Relaxed structures: Si0.25Ge0.75/Si0.375Ge0.625 on Si0.25Ge0.75(001)

Each layer is strained to the substrate's lattice, and an alloy is one quasirandom cell.

A superlattice of the two layers (Ge66Si30), relaxed in r2SCAN:
96
Lattice="7.9139 0 0 0 7.9139 0 0 0 33.3629" pbc="T T T"
Ge 7.903 0.002 0.712
Ge 3.968 3.987 0.666
Ge 7.899 3.953 0.678
Ge 3.965 7.881 0.686
Ge 1.985 0.011 2.106
Ge 1.977 3.946 2.078
Ge 5.934 3.991 2.116
Ge 5.926 7.88 2.144
Ge 2.003 1.988 3.537
Ge 5.908 1.992 3.529
Ge 1.97 5.927 3.493
Si 5.939 5.923 3.523
Si 3.959 2.013 4.922
Ge 7.908 1.985 4.949
Ge 3.973 5.902 4.888
Ge 7.893 5.928 4.916
Ge 3.963 0.019 6.259
Si 3.937 3.941 6.284
Si 0.016 3.969 6.313
Si 7.905 7.901 6.289
Si 1.983 3.962 7.629
Ge 5.926 3.986 7.657
Ge 1.957 7.909 7.651
Ge 5.954 7.885 7.682
Ge 1.973 2.012 9.033
Ge 2.004 5.903 9.05
Ge 5.94 1.986 9.059
Si 5.91 5.929 9.074
Si 3.978 5.93 10.429
Ge 7.891 5.924 10.44
Ge 0.002 1.994 10.472
Ge 3.954 1.986 10.458
Ge 3.966 3.995 11.849
Ge 3.961 7.879 11.831
Ge 7.908 3.966 11.893
Ge 7.912 7.909 11.864
Ge 1.992 3.969 13.285
Ge 5.925 3.983 13.306
Ge 1.99 7.905 13.265
Ge 5.927 7.89 13.285
Ge 2.013 1.971 14.694
Ge 5.905 1.974 14.705
Ge 1.981 5.946 14.702
Si 5.933 5.942 14.676
Ge 0.005 1.971 16.103
Si 3.956 1.971 16.105
Ge 3.998 5.946 16.086
Ge 7.873 5.945 16.083
Si 3.966 3.936 17.42
Si 7.909 3.966 17.443
Si 3.987 0.023 17.452
Si 7.887 7.907 17.475
Si 5.931 0.025 18.81
Ge 5.931 3.93 18.803
Ge 1.987 3.991 18.788
Ge 1.986 7.881 18.807
Ge 1.976 1.987 20.185
Si 5.938 1.954 20.17
Si 2.009 5.928 20.21
Ge 5.907 5.96 20.192
Ge 3.989 1.979 21.559
Ge 7.882 1.979 21.573
Ge 0.027 5.932 21.575
Si 3.935 5.932 21.571
Ge 0.008 0.001 22.992
Ge 3.983 3.979 22.971
Ge 7.889 3.954 23.011
Ge 3.95 7.89 22.951
Ge 1.993 0.027 24.406
Ge 1.993 3.93 24.404
Si 5.923 3.963 24.378
Ge 5.923 7.904 24.378
Si 2.01 1.976 25.798
Ge 5.905 2.006 25.767
Ge 2.005 5.937 25.807
Ge 5.906 5.905 25.776
Ge 0.024 1.98 27.163
Si 3.936 1.98 27.16
Si 3.968 5.933 27.185
Ge 7.9 5.933 27.189
Si 3.983 0.005 28.492
Si 7.889 0.002 28.543
Si 0.006 3.955 28.536
Si 3.952 3.952 28.486
Si 5.923 0.025 29.862
Ge 5.923 3.928 29.868
Ge 1.992 3.985 29.885
Ge 1.992 7.884 29.867
Si 5.926 1.948 31.232
Ge 5.905 5.964 31.248
Ge 1.986 1.971 31.27
Si 2.01 5.941 31.28
Ge 3.997 1.969 32.649
Ge 7.872 1.966 32.631
Ge 0.021 5.946 32.633
Si 3.939 5.942 32.637
